Relaxed structures from a DFT study of these cases:
- MoO2Cl2 adsorbed on a full inhibitor layer of pivalic acid (bound by tBuCOOH → C5H9O* + O* + ½ H2; 2.6 per nm²) on bare Mo(110)
- the reaction [O]* + MoO2Cl2 → Cl* + [O]MoO2Cl* at a full inhibitor layer of pivalic acid (bound by tBuCOOH → C5H9O* + O* + ½ H2; 2.6 per nm²) on bare Mo(110)
- the reaction MoO2Cl2 → MoOCl2* + O* at a full inhibitor layer of pivalic acid (bound by tBuCOOH → C5H9O* + O* + ½ H2; 2.6 per nm²) on bare Mo(110)
- the reaction MoO2Cl2 → MoO2Cl2* (between the inhibitors) at a full inhibitor layer of pivalic acid (bound by tBuCOOH → C5H9O* + O* + ½ H2; 2.6 per nm²) on bare Mo(110)
- the reaction MoO2Cl2 → MoO2Cl* + Cl* at a full inhibitor layer of pivalic acid (bound by tBuCOOH → C5H9O* + O* + ½ H2; 2.6 per nm²) on bare Mo(110)
- MoO2Cl2 adsorbed on a full inhibitor layer of pivalic acid (bound by tBuCOOH → C5H9O* + O* + ½ H2; 2.6 per nm²), less one molecule per cell, on bare Mo(110)
- the reaction MoO2Cl2 → MoO2Cl* + Cl* at a full inhibitor layer of pivalic acid (bound by tBuCOOH → C5H9O* + O* + ½ H2; 2.6 per nm²), less one molecule per cell, on bare Mo(110)

They can include metastable forms and reference structures, such as a clean host or a free molecule. Learned potentials proposed many of the starting structures, and made any amorphous part.

A slab (C20Cl2H36Mo89O10), relaxed in r2SCAN+rVV10 with the first 44 atoms held:
157
Lattice="12.9631 0 0 -6.1003 11.8623 0 0 0 27.5" pbc="T T F"
Mo 6.482 0 6
Mo 9.15 0.539 6
Mo 11.819 1.078 6
Mo 1.525 1.618 6
Mo 4.194 2.157 6
Mo 6.863 2.696 6
Mo 9.532 3.235 6
Mo -0.762 3.774 6
Mo 1.906 4.314 6
Mo 4.575 4.853 6
Mo 7.244 5.392 6
Mo -3.05 5.931 6
Mo -0.381 6.47 6
Mo 2.288 7.01 6
Mo 4.957 7.549 6
Mo 7.625 8.088 6
Mo -2.669 8.627 6
Mo 0 9.166 6
Mo 2.669 9.706 6
Mo 5.338 10.245 6
Mo -4.957 10.784 6
Mo -2.288 11.323 6
Mo 0 0 8.223
Mo 2.669 0.539 8.223
Mo 5.338 1.078 8.223
Mo 8.007 1.618 8.223
Mo 10.676 2.157 8.223
Mo 0.381 2.696 8.223
Mo 3.05 3.235 8.223
Mo 5.719 3.774 8.223
Mo 8.388 4.314 8.223
Mo -1.906 4.853 8.223
Mo 0.763 5.392 8.223
Mo 3.431 5.931 8.223
Mo 6.1 6.47 8.223
Mo 8.769 7.01 8.223
Mo -1.525 7.549 8.223
Mo 1.144 8.088 8.223
Mo 3.813 8.627 8.223
Mo 6.482 9.166 8.223
Mo -3.813 9.706 8.223
Mo -1.144 10.245 8.223
Mo 1.525 10.784 8.223
Mo 4.194 11.323 8.223
Mo 6.471 0.019 10.428
Mo 1.556 1.61 10.447
Mo -0.767 3.751 10.404
Mo 4.622 4.882 10.45
Mo -0.398 6.436 10.446
Mo -0.017 9.163 10.436
Mo 5.34 10.257 10.45
Mo -2.287 11.301 10.425
Mo 9.144 0.551 10.453
Mo 11.841 1.067 10.462
Mo 4.205 2.169 10.467
Mo 6.878 2.728 10.468
Mo 9.53 3.263 10.483
Mo 1.931 4.312 10.455
Mo 7.275 5.412 10.47
Mo -3.041 5.965 10.502
Mo 2.307 7.016 10.479
Mo 4.977 7.56 10.482
Mo 7.626 8.133 10.48
Mo -2.681 8.632 10.51
Mo 2.645 9.724 10.469
Mo -4.957 10.803 10.45
Mo 5.28 1.043 12.546
Mo 0.83 5.387 12.531
Mo -0.003 0.024 12.605
Mo 2.662 0.586 12.624
Mo 10.691 2.191 12.641
Mo 3.071 3.278 12.632
Mo 5.82 3.79 12.617
Mo -1.164 10.273 12.614
Mo 1.511 10.678 12.616
Mo 7.985 1.589 12.668
Mo 0.375 2.817 12.661
Mo 8.562 4.392 12.735
Mo -1.787 4.862 12.72
Mo 3.476 5.92 12.659
Mo 6.17 6.509 12.681
Mo -1.42 7.541 12.731
Mo 1.096 8.032 12.657
Mo 3.869 8.774 12.658
Mo 6.439 9.249 12.66
Mo -3.774 9.797 12.685
Mo 4.242 11.452 12.715
Mo 8.716 7.012 12.755
O 6.343 2.196 13.784
O 1.869 6.473 13.807
O 2.222 9.186 13.822
O -1.135 3.325 13.919
O 9.15 2.693 13.994
O 2.539 11.785 13.99
O 1.096 1.238 14.084
O 4.559 7.096 14.086
C 2.054 2.25 14.212
O -3.478 8.494 14.22
C -2.156 9.03 14.201
C 9.564 5.665 14.303
O -2.078 6.177 14.296
C 5.42 8.175 14.267
H 0.065 10.587 14.766
Mo 9.92 1.08 14.909
H 3.59 4.344 15.107
H -1.372 11.615 15.095
H 7.031 5.176 15.264
H 7.776 3.582 15.448
H 6.593 10.401 15.362
C -0.791 10.754 15.443
H 4.48 2.844 15.484
H 4.061 10.215 15.514
H 1.117 4.493 15.572
H 0.214 8.372 15.64
C -1.649 9.494 15.588
C 2.304 2.666 15.666
C 9.153 5.279 15.75
C 5.482 8.576 15.747
H 7.613 8.992 15.662
C 3.613 3.454 15.754
C 7.781 4.602 15.818
H 10.387 3.472 15.868
H 0.189 3.06 16.047
H 3.315 8.696 16.008
C 6.688 9.485 15.955
H -3.502 10.532 16.021
C 1.151 3.561 16.145
H 8.391 7.279 16.137
C 4.198 9.324 16.133
H 3.254 0.808 16.249
H -1.168 7.426 16.174
C -0.728 8.42 16.196
Cl 11.601 0.864 16.404
C 10.22 4.398 16.41
H 6.424 6.718 16.395
H -0.327 11.03 16.393
H 1.501 0.829 16.519
Cl 8.171 1.18 16.53
H -1.784 4.917 16.46
C -2.812 9.846 16.516
C 2.411 1.428 16.556
C 9.074 6.561 16.581
H 4.666 6.729 16.554
C 5.568 7.336 16.642
H -2.911 7.023 16.665
H 3.756 3.818 16.774
H -3.376 8.974 16.829
H 7.457 4.552 16.862
H 6.766 9.785 17.003
H 1.307 3.814 17.197
H -0.492 8.684 17.231
H 4.267 9.645 17.175
H 9.902 4.141 17.423
H -2.423 10.343 17.408
H 2.582 1.736 17.59
H 8.722 6.318 17.587
H 5.67 7.653 17.683

A slab (C20Cl2H36Mo89O10), relaxed in r2SCAN+rVV10 with the first 44 atoms held:
157
Lattice="12.9631 0 0 -6.1003 11.8623 0 0 0 27.5" pbc="T T F"
Mo 6.482 0 6
Mo 9.15 0.539 6
Mo 11.819 1.078 6
Mo 1.525 1.618 6
Mo 4.194 2.157 6
Mo 6.863 2.696 6
Mo 9.532 3.235 6
Mo -0.762 3.774 6
Mo 1.906 4.314 6
Mo 4.575 4.853 6
Mo 7.244 5.392 6
Mo -3.05 5.931 6
Mo -0.381 6.47 6
Mo 2.288 7.01 6
Mo 4.957 7.549 6
Mo 7.625 8.088 6
Mo -2.669 8.627 6
Mo 0 9.166 6
Mo 2.669 9.706 6
Mo 5.338 10.245 6
Mo -4.957 10.784 6
Mo -2.288 11.323 6
Mo 0 0 8.223
Mo 2.669 0.539 8.223
Mo 5.338 1.078 8.223
Mo 8.007 1.618 8.223
Mo 10.676 2.157 8.223
Mo 0.381 2.696 8.223
Mo 3.05 3.235 8.223
Mo 5.719 3.774 8.223
Mo 8.388 4.314 8.223
Mo -1.906 4.853 8.223
Mo 0.763 5.392 8.223
Mo 3.431 5.931 8.223
Mo 6.1 6.47 8.223
Mo 8.769 7.01 8.223
Mo -1.525 7.549 8.223
Mo 1.144 8.088 8.223
Mo 3.813 8.627 8.223
Mo 6.482 9.166 8.223
Mo -3.813 9.706 8.223
Mo -1.144 10.245 8.223
Mo 1.525 10.784 8.223
Mo 4.194 11.323 8.223
Mo -0.801 3.768 10.445
Mo 1.916 4.327 10.439
Mo 4.599 4.873 10.433
Mo 7.219 5.398 10.39
Mo -0.37 6.47 10.424
Mo -4.953 10.796 10.449
Mo -2.287 11.309 10.436
Mo 6.5 0.026 10.466
Mo 9.15 0.556 10.483
Mo 11.825 1.092 10.469
Mo 1.528 1.626 10.482
Mo 4.205 2.163 10.466
Mo 6.868 2.72 10.47
Mo 9.519 3.245 10.477
Mo -3.06 5.953 10.471
Mo 2.32 7.033 10.49
Mo 4.961 7.56 10.481
Mo 7.634 8.1 10.482
Mo -2.657 8.631 10.462
Mo 0.013 9.189 10.468
Mo 2.653 9.718 10.469
Mo 5.354 10.249 10.459
Mo 4.273 11.359 12.534
Mo -0.002 0.026 12.639
Mo 5.293 1.025 12.566
Mo 0.478 2.775 12.586
Mo 3.118 3.276 12.629
Mo 5.819 3.754 12.634
Mo 8.471 4.41 12.632
Mo -1.776 4.889 12.621
Mo 0.733 5.375 12.555
Mo 3.437 5.876 12.646
Mo 6.14 6.468 12.622
Mo 8.725 7.011 12.571
Mo -1.488 7.573 12.637
Mo -1.109 10.257 12.62
Mo 2.708 0.546 12.66
Mo 1.129 8.051 12.673
Mo 3.867 8.775 12.701
Mo 6.476 9.202 12.67
Mo -3.786 9.775 12.656
Mo 1.549 10.744 12.74
Mo 8.067 1.561 12.78
Mo 10.614 2.208 12.759
O 6.367 2.18 13.807
O 1.842 6.458 13.798
O 2.251 9.2 13.889
O 4.577 7.033 14.022
O -3.099 8.055 14.04
O 1.117 1.268 14.055
C 2.085 2.267 14.214
C 5.464 8.096 14.246
C -2.251 9.176 14.181
O 10.977 3.655 14.29
C 9.63 3.886 14.321
O 8.188 0.082 14.445
Cl 11.294 0.548 14.57
H -0.405 10.889 15.073
H 3.72 4.193 15.234
H 7.19 4.719 15.178
H 7.302 9.611 15.37
H -1.988 11.589 15.404
H 1.232 4.639 15.452
H -0.011 8.375 15.571
C -1.916 9.442 15.643
C 2.202 2.692 15.684
H 7.237 3.045 15.748
H 0.103 3.297 15.731
H 9.415 6.207 15.708
C -1.283 10.821 15.731
H 4.383 2.631 15.762
C 9.164 4.04 15.776
H 7.385 6.972 15.816
C 5.644 8.271 15.752
C 3.567 3.342 15.915
C 7.648 4.04 15.905
H 5.815 10.424 15.875
C 1.084 3.702 15.994
H -1.405 7.367 16.012
H 3.639 9.092 15.971
C 6.43 9.542 16.029
H 9.485 1.95 16.092
H 5.845 6.144 16.105
C -0.95 8.352 16.127
H -2.107 5.321 16.226
H -3.857 10.228 16.196
C 9.766 5.354 16.289
C 6.405 7.061 16.289
H 3.743 7.378 16.337
Mo 2.042 11.653 16.301
H 2.776 0.716 16.41
C 4.269 8.33 16.426
H 1.041 1.046 16.521
H -3.699 8.483 16.461
C -3.174 9.437 16.51
C 2.034 1.487 16.616
C 9.726 2.886 16.596
O 1.434 10.11 16.593
H 10.812 2.922 16.687
H -0.955 11.047 16.745
H 3.632 3.732 16.934
H 7.361 4.373 16.905
O 7.053 0.897 16.975
H 1.08 3.925 17.065
H 6.788 9.554 17.061
H -0.709 8.504 17.181
H 9.485 5.503 17.336
H 6.548 7.161 17.369
H 4.387 8.572 17.484
H 2.171 1.812 17.649
H 9.279 2.866 17.591
H -2.897 9.624 17.551
Cl 3.923 11.655 17.618

A slab (C20ClH36Mo88O7), relaxed in r2SCAN+rVV10 with the first 44 atoms held:
152
Lattice="12.9631 0 0 -6.1003 11.8623 0 0 0 27.5" pbc="T T F"
Mo 6.482 0 6
Mo 9.15 0.539 6
Mo 11.819 1.078 6
Mo 1.525 1.618 6
Mo 4.194 2.157 6
Mo 6.863 2.696 6
Mo 9.532 3.235 6
Mo -0.762 3.774 6
Mo 1.906 4.314 6
Mo 4.575 4.853 6
Mo 7.244 5.392 6
Mo -3.05 5.931 6
Mo -0.381 6.47 6
Mo 2.288 7.01 6
Mo 4.957 7.549 6
Mo 7.625 8.088 6
Mo -2.669 8.627 6
Mo 0 9.166 6
Mo 2.669 9.706 6
Mo 5.338 10.245 6
Mo -4.957 10.784 6
Mo -2.288 11.323 6
Mo 0 0 8.223
Mo 2.669 0.539 8.223
Mo 5.338 1.078 8.223
Mo 8.007 1.618 8.223
Mo 10.676 2.157 8.223
Mo 0.381 2.696 8.223
Mo 3.05 3.235 8.223
Mo 5.719 3.774 8.223
Mo 8.388 4.314 8.223
Mo -1.906 4.853 8.223
Mo 0.763 5.392 8.223
Mo 3.431 5.931 8.223
Mo 6.1 6.47 8.223
Mo 8.769 7.01 8.223
Mo -1.525 7.549 8.223
Mo 1.144 8.088 8.223
Mo 3.813 8.627 8.223
Mo 6.482 9.166 8.223
Mo -3.813 9.706 8.223
Mo -1.144 10.245 8.223
Mo 1.525 10.784 8.223
Mo 4.194 11.323 8.223
Mo 6.489 0.024 10.441
Mo 1.917 4.326 10.446
Mo 4.601 4.872 10.441
Mo 7.216 5.406 10.393
Mo -0.375 6.455 10.419
Mo -2.285 11.304 10.439
Mo 9.165 0.559 10.454
Mo 11.831 1.084 10.477
Mo 1.526 1.623 10.478
Mo 4.206 2.166 10.468
Mo 6.88 2.72 10.47
Mo 9.53 3.246 10.48
Mo -0.803 3.764 10.457
Mo 9.898 5.941 10.484
Mo 2.321 7.029 10.494
Mo 4.955 7.57 10.485
Mo 7.64 8.101 10.492
Mo -2.659 8.63 10.469
Mo 0.006 9.171 10.454
Mo 2.65 9.731 10.461
Mo 5.358 10.251 10.461
Mo -4.94 10.801 10.461
Mo -0.002 0.028 12.646
Mo 5.298 1.011 12.567
Mo 0.472 2.761 12.596
Mo 3.118 3.275 12.63
Mo 5.8 3.777 12.646
Mo -1.784 4.863 12.646
Mo 0.721 5.36 12.568
Mo 6.132 6.484 12.645
Mo 8.748 7.004 12.599
Mo -1.472 7.555 12.622
Mo 6.497 9.231 12.648
Mo -1.141 10.273 12.627
Mo 1.593 10.743 12.624
Mo 4.224 11.387 12.561
Mo 2.709 0.542 12.659
Mo 8.015 1.592 12.672
Mo 8.438 4.438 12.658
Mo 3.437 5.891 12.652
Mo 1.126 8.036 12.656
Mo 3.88 8.782 12.708
Mo -3.76 9.751 12.685
Mo 10.586 2.202 12.771
O 6.418 2.163 13.783
O 1.839 6.448 13.807
O 2.218 9.25 13.858
O 4.551 7.104 14.042
O 1.129 1.24 14.067
O -3.08 8.131 14.079
C 2.082 2.263 14.204
C 5.504 8.124 14.232
C -2.033 9.076 14.211
O 10.85 3.643 14.326
C 9.482 3.751 14.366
Cl 11.248 0.466 14.624
H 0.307 10.222 15.242
H 3.16 4.576 15.34
H 7.044 4.562 15.307
H 4.323 3.235 15.51
H 0.08 7.803 15.545
H 7.717 9.08 15.465
H -1.065 11.33 15.468
H 0.695 4.174 15.643
H 6.51 10.37 15.585
C 2.235 2.631 15.681
C 5.701 8.351 15.731
C -1.581 9.217 15.668
H 7.037 2.871 15.811
C 9.01 3.781 15.836
C -0.614 10.393 15.808
C 3.369 3.638 15.866
H 9.315 5.944 15.882
H -1.482 7.053 15.922
H 4.057 9.772 15.889
H 0.082 2.554 16.019
C 7.495 3.84 15.996
H 7.085 6.7 15.963
C 6.793 9.386 15.961
H 3.465 0.891 16.105
C -0.857 7.931 16.095
H 9.122 1.639 16.198
C 0.916 3.243 16.174
H 5.392 6.246 16.22
H 3.584 8.095 16.188
H -3.385 10.295 16.229
C 4.377 8.83 16.341
H 1.734 0.637 16.396
H -2.236 5.003 16.391
C 9.638 5.056 16.431
C 6.131 7.032 16.379
C 2.549 1.359 16.475
H 10.623 2.508 16.568
C 9.535 2.565 16.605
H -3.433 8.563 16.598
C -2.792 9.444 16.574
H 3.481 3.878 16.927
H -0.332 10.514 16.858
H 7.25 4.154 17.014
H 7.002 9.481 17.03
H 0.985 3.464 17.243
H -0.621 7.978 17.162
H 4.507 8.988 17.415
H 2.693 1.605 17.53
H 9.331 5.161 17.475
H 6.26 7.173 17.456
H -2.457 9.652 17.593
H 9.228 2.644 17.651

A slab (C15Cl2H27Mo89O8), relaxed in r2SCAN+rVV10 with the first 44 atoms held:
141
Lattice="12.9631 0 0 -6.1003 11.8623 0 0 0 25" pbc="T T F"
Mo 6.482 0 6
Mo 9.15 0.539 6
Mo 11.819 1.078 6
Mo 1.525 1.618 6
Mo 4.194 2.157 6
Mo 6.863 2.696 6
Mo 9.532 3.235 6
Mo -0.762 3.774 6
Mo 1.906 4.314 6
Mo 4.575 4.853 6
Mo 7.244 5.392 6
Mo -3.05 5.931 6
Mo -0.381 6.47 6
Mo 2.288 7.01 6
Mo 4.957 7.549 6
Mo 7.625 8.088 6
Mo -2.669 8.627 6
Mo 0 9.166 6
Mo 2.669 9.706 6
Mo 5.338 10.245 6
Mo -4.957 10.784 6
Mo -2.288 11.323 6
Mo 0 0 8.223
Mo 2.669 0.539 8.223
Mo 5.338 1.078 8.223
Mo 8.007 1.618 8.223
Mo 10.676 2.157 8.223
Mo 0.381 2.696 8.223
Mo 3.05 3.235 8.223
Mo 5.719 3.774 8.223
Mo 8.388 4.314 8.223
Mo -1.906 4.853 8.223
Mo 0.763 5.392 8.223
Mo 3.431 5.931 8.223
Mo 6.1 6.47 8.223
Mo 8.769 7.01 8.223
Mo -1.525 7.549 8.223
Mo 1.144 8.088 8.223
Mo 3.813 8.627 8.223
Mo 6.482 9.166 8.223
Mo -3.813 9.706 8.223
Mo -1.144 10.245 8.223
Mo 1.525 10.784 8.223
Mo 4.194 11.323 8.223
Mo -0.769 3.764 10.424
Mo 7.214 5.412 10.422
Mo -3.063 5.955 10.445
Mo -0.362 6.464 10.438
Mo 0 9.164 10.415
Mo 2.653 9.724 10.449
Mo 5.35 10.259 10.432
Mo -2.286 11.306 10.431
Mo 6.492 0.024 10.474
Mo 9.169 0.553 10.488
Mo 11.845 1.076 10.475
Mo 1.544 1.619 10.471
Mo 4.207 2.162 10.48
Mo 6.877 2.727 10.504
Mo 9.538 3.236 10.493
Mo 1.925 4.31 10.468
Mo 4.598 4.876 10.461
Mo 2.299 7.014 10.477
Mo 4.94 7.579 10.474
Mo 7.632 8.112 10.493
Mo -2.659 8.638 10.462
Mo -4.946 10.805 10.458
Mo 2.681 0.552 12.646
Mo 5.305 1.027 12.58
Mo 3.061 3.278 12.647
Mo 8.378 4.522 12.638
Mo -1.802 4.885 12.627
Mo 0.801 5.429 12.564
Mo 8.842 7.055 12.608
Mo -1.44 7.556 12.606
Mo 3.919 8.706 12.593
Mo 6.527 9.235 12.644
Mo -1.131 10.244 12.643
Mo 1.497 10.685 12.559
Mo 4.192 11.367 12.641
Mo 6.829 11.845 12.576
Mo 10.656 2.198 12.655
Mo 0.368 2.826 12.703
Mo 5.715 3.722 12.714
Mo 3.471 5.902 12.674
Mo 6.176 6.506 12.728
Mo 1.187 8.1 12.656
Mo -3.748 9.747 12.665
Mo 8.078 1.596 12.866
O 1.89 6.567 13.814
O 2.589 11.73 13.842
O 6.348 2.099 13.872
O 1.059 1.177 14.031
O -1.276 3.391 14.049
O 4.53 7.178 14.06
O -3.054 8.145 14.107
C 2.011 2.205 14.214
C 5.445 8.235 14.231
C -2.038 9.098 14.228
O 9.438 2.147 14.389
Mo 9.797 4.005 14.62
Cl 6.763 4.884 14.629
H 3.287 4.371 15.342
H 0.253 10.337 15.275
H 5.946 10.773 15.35
H 4.341 2.949 15.54
H 7.38 9.728 15.452
H -1.153 11.397 15.469
H 0.117 7.927 15.566
H 3.637 9.812 15.553
C 2.211 2.508 15.7
C 5.493 8.667 15.698
C -1.601 9.264 15.684
H 0.782 4.154 15.763
C -0.682 10.478 15.829
C 3.419 3.426 15.883
C 6.377 9.902 15.856
H 3.315 0.671 16.036
H -1.407 7.105 15.957
H 0.072 2.573 16.126
C -0.824 8.012 16.118
H 3.411 8.132 16.079
C 4.064 9.003 16.155
H -3.45 10.275 16.217
C 0.958 3.196 16.259
H 7.081 7.286 16.265
H 1.583 0.54 16.387
C 2.453 1.196 16.451
Cl 9.627 5.368 16.476
H 5.446 6.634 16.477
H -3.458 8.532 16.549
C 6.059 7.533 16.56
C -2.845 9.434 16.563
H 3.538 3.673 16.941
H 6.484 10.149 16.916
H -0.418 10.621 16.88
H -0.587 8.08 17.183
H 4.082 9.334 17.196
H 1.092 3.383 17.327
H 2.656 1.401 17.505
H 6.07 7.844 17.607
H -2.545 9.633 17.595

A slab (C15Cl2H27Mo89O8), relaxed in r2SCAN+rVV10 with the first 44 atoms held:
141
Lattice="12.9631 0 0 -6.1003 11.8623 0 0 0 25" pbc="T T F"
Mo 6.482 0 6
Mo 9.15 0.539 6
Mo 11.819 1.078 6
Mo 1.525 1.618 6
Mo 4.194 2.157 6
Mo 6.863 2.696 6
Mo 9.532 3.235 6
Mo -0.762 3.774 6
Mo 1.906 4.314 6
Mo 4.575 4.853 6
Mo 7.244 5.392 6
Mo -3.05 5.931 6
Mo -0.381 6.47 6
Mo 2.288 7.01 6
Mo 4.957 7.549 6
Mo 7.625 8.088 6
Mo -2.669 8.627 6
Mo 0 9.166 6
Mo 2.669 9.706 6
Mo 5.338 10.245 6
Mo -4.957 10.784 6
Mo -2.288 11.323 6
Mo 0 0 8.223
Mo 2.669 0.539 8.223
Mo 5.338 1.078 8.223
Mo 8.007 1.618 8.223
Mo 10.676 2.157 8.223
Mo 0.381 2.696 8.223
Mo 3.05 3.235 8.223
Mo 5.719 3.774 8.223
Mo 8.388 4.314 8.223
Mo -1.906 4.853 8.223
Mo 0.763 5.392 8.223
Mo 3.431 5.931 8.223
Mo 6.1 6.47 8.223
Mo 8.769 7.01 8.223
Mo -1.525 7.549 8.223
Mo 1.144 8.088 8.223
Mo 3.813 8.627 8.223
Mo 6.482 9.166 8.223
Mo -3.813 9.706 8.223
Mo -1.144 10.245 8.223
Mo 1.525 10.784 8.223
Mo 4.194 11.323 8.223
Mo -0.758 3.775 10.43
Mo 7.217 5.412 10.443
Mo -0.363 6.456 10.441
Mo 0.004 9.168 10.421
Mo 5.347 10.26 10.434
Mo -2.286 11.309 10.435
Mo 6.484 0.017 10.473
Mo 9.162 0.539 10.472
Mo 11.854 1.073 10.459
Mo 1.544 1.617 10.474
Mo 4.205 2.17 10.482
Mo 6.857 2.705 10.473
Mo 9.522 3.242 10.467
Mo 1.927 4.317 10.469
Mo 4.6 4.881 10.467
Mo -3.05 5.95 10.474
Mo 2.309 7.023 10.475
Mo 4.95 7.581 10.475
Mo 7.634 8.109 10.486
Mo -2.667 8.636 10.475
Mo 2.657 9.727 10.455
Mo -4.938 10.804 10.457
Mo 8.384 4.358 12.546
Mo 2.678 0.561 12.644
Mo 5.284 1.038 12.583
Mo 10.652 2.177 12.57
Mo 3.053 3.285 12.639
Mo 0.789 5.439 12.562
Mo -1.384 7.606 12.598
Mo 3.928 8.725 12.587
Mo 6.557 9.218 12.641
Mo -1.135 10.291 12.648
Mo 1.5 10.697 12.582
Mo 6.84 11.841 12.567
Mo 0.33 2.873 12.733
Mo 5.726 3.76 12.729
Mo -1.762 4.907 12.702
Mo 3.474 5.921 12.676
Mo 6.198 6.492 12.748
Mo 8.851 6.956 12.668
Mo 1.205 8.11 12.658
Mo -3.729 9.689 12.67
Mo 4.177 11.419 12.661
Mo 8.049 1.642 12.856
O 1.891 6.571 13.819
O 6.328 2.127 13.864
O 2.569 11.824 13.858
O 1.058 1.177 14.013
O 9.574 5.34 13.989
O -1.368 3.32 14.069
O 4.528 7.225 14.059
O -3.05 8.161 14.074
C 2 2.216 14.2
C 5.431 8.291 14.23
C -1.957 9.047 14.228
Mo 9.6 3.323 14.553
Cl 6.581 4.958 14.735
H 5.911 10.86 15.291
H 3.123 4.449 15.372
H 0.439 9.923 15.369
H 4.293 3.111 15.505
H 7.344 9.82 15.454
H 3.602 9.916 15.504
H -0.109 7.495 15.615
H -0.806 11.17 15.552
C 2.211 2.493 15.688
C 5.449 8.763 15.688
C -1.562 9.125 15.701
H 0.654 4.009 15.828
C 6.332 10.003 15.83
H 3.476 0.746 15.927
C 3.342 3.501 15.877
C -0.481 10.185 15.903
H -1.766 6.97 15.975
H 3.359 8.239 16.038
C 4.015 9.108 16.118
H 0.081 2.364 16.153
C -1.027 7.756 16.151
H -3.274 10.387 16.15
H 1.767 0.461 16.317
C 0.916 3.053 16.292
H 7.022 7.388 16.306
C 2.583 1.182 16.385
Cl 8.997 2.146 16.41
H 5.383 6.759 16.539
H -3.539 8.67 16.486
C -2.806 9.476 16.527
C 6.002 7.655 16.592
H 3.467 3.721 16.941
H 6.412 10.281 16.884
H -0.233 10.272 16.964
H -0.802 7.782 17.22
H 4.017 9.448 17.157
H 2.796 1.364 17.44
H 1.054 3.217 17.363
H 6.014 8.006 17.627
H -2.528 9.64 17.57

A slab (C15Cl2H27Mo89O8), relaxed in r2SCAN+rVV10 with the first 44 atoms held:
141
Lattice="12.9631 0 0 -6.1003 11.8623 0 0 0 25" pbc="T T F"
Mo 6.482 0 6
Mo 9.15 0.539 6
Mo 11.819 1.078 6
Mo 1.525 1.618 6
Mo 4.194 2.157 6
Mo 6.863 2.696 6
Mo 9.532 3.235 6
Mo -0.762 3.774 6
Mo 1.906 4.314 6
Mo 4.575 4.853 6
Mo 7.244 5.392 6
Mo -3.05 5.931 6
Mo -0.381 6.47 6
Mo 2.288 7.01 6
Mo 4.957 7.549 6
Mo 7.625 8.088 6
Mo -2.669 8.627 6
Mo 0 9.166 6
Mo 2.669 9.706 6
Mo 5.338 10.245 6
Mo -4.957 10.784 6
Mo -2.288 11.323 6
Mo 0 0 8.223
Mo 2.669 0.539 8.223
Mo 5.338 1.078 8.223
Mo 8.007 1.618 8.223
Mo 10.676 2.157 8.223
Mo 0.381 2.696 8.223
Mo 3.05 3.235 8.223
Mo 5.719 3.774 8.223
Mo 8.388 4.314 8.223
Mo -1.906 4.853 8.223
Mo 0.763 5.392 8.223
Mo 3.431 5.931 8.223
Mo 6.1 6.47 8.223
Mo 8.769 7.01 8.223
Mo -1.525 7.549 8.223
Mo 1.144 8.088 8.223
Mo 3.813 8.627 8.223
Mo 6.482 9.166 8.223
Mo -3.813 9.706 8.223
Mo -1.144 10.245 8.223
Mo 1.525 10.784 8.223
Mo 4.194 11.323 8.223
Mo -0.775 3.766 10.43
Mo 4.601 4.872 10.44
Mo 7.234 5.414 10.417
Mo 0.01 9.168 10.418
Mo 5.348 10.25 10.443
Mo -2.283 11.311 10.428
Mo 6.496 0.018 10.476
Mo 9.175 0.554 10.496
Mo 11.83 1.067 10.484
Mo 1.525 1.625 10.471
Mo 4.198 2.168 10.473
Mo 6.871 2.711 10.455
Mo 9.539 3.252 10.461
Mo 1.913 4.32 10.468
Mo -3.051 5.952 10.48
Mo -0.374 6.45 10.459
Mo 2.303 7.02 10.479
Mo 4.952 7.561 10.49
Mo 7.633 8.11 10.466
Mo -2.664 8.636 10.48
Mo 2.662 9.729 10.477
Mo -4.952 10.804 10.46
Mo 2.719 0.531 12.646
Mo 5.288 1.037 12.57
Mo 0.426 2.756 12.648
Mo 3.083 3.293 12.62
Mo 8.402 4.349 12.554
Mo 0.738 5.39 12.584
Mo 6.148 6.48 12.643
Mo -1.428 7.646 12.6
Mo 3.931 8.742 12.646
Mo 6.527 9.214 12.639
Mo -1.123 10.282 12.642
Mo 1.497 10.709 12.584
Mo 6.86 11.819 12.562
Mo 10.729 2.215 12.664
Mo 5.801 3.764 12.663
Mo -1.796 4.84 12.721
Mo 3.454 5.888 12.672
Mo 8.781 7.001 12.677
Mo 1.175 8.09 12.659
Mo -3.743 9.699 12.658
Mo 4.167 11.349 12.718
Mo 8.044 1.678 12.776
O 8.651 0.02 13.84
O 6.345 2.174 13.821
O 1.866 6.555 13.803
O 1.137 1.165 14.019
O 9.386 5.417 13.959
O 4.581 7.074 14.046
O -3.052 8.162 14.103
C 2.071 2.214 14.198
C 5.47 8.151 14.216
C -2.031 9.115 14.234
Mo 9.524 3.563 14.866
Cl 10.939 1.591 15.074
H 3.583 4.245 15.222
Cl -1.194 4.705 15.202
H 7.387 9.706 15.328
H 0.363 10.046 15.397
H -0.863 11.324 15.359
H 4.495 1.928 15.564
H 5.869 10.588 15.573
C 2.381 2.481 15.679
H 1.901 4.613 15.652
H -0.237 7.661 15.732
C 5.665 8.426 15.704
C -1.661 9.311 15.703
C -0.58 10.382 15.84
H 3.396 0.571 15.858
O 8.219 3.242 15.884
C 2.744 3.955 15.871
H 7.437 7.166 15.857
H 3.715 9.368 15.912
C 6.45 9.72 15.896
H -3.431 10.558 16.007
C 3.585 1.62 16.084
H 5.918 6.304 16.152
H -1.879 7.205 16.207
H 0.302 2.693 16.296
C 6.444 7.248 16.309
H 3.716 7.637 16.294
C -1.129 7.992 16.273
C 4.291 8.56 16.376
H 0.951 1.062 16.512
H -3.63 8.877 16.51
C -2.926 9.709 16.476
C 1.19 2.125 16.572
H 3.065 4.124 16.903
H -0.393 10.593 16.896
H 6.705 9.853 16.951
H 3.756 1.705 17.161
H -0.86 8.128 17.324
H 6.567 7.395 17.385
H 4.42 8.801 17.433
H -2.668 9.986 17.5
H 1.441 2.363 17.608
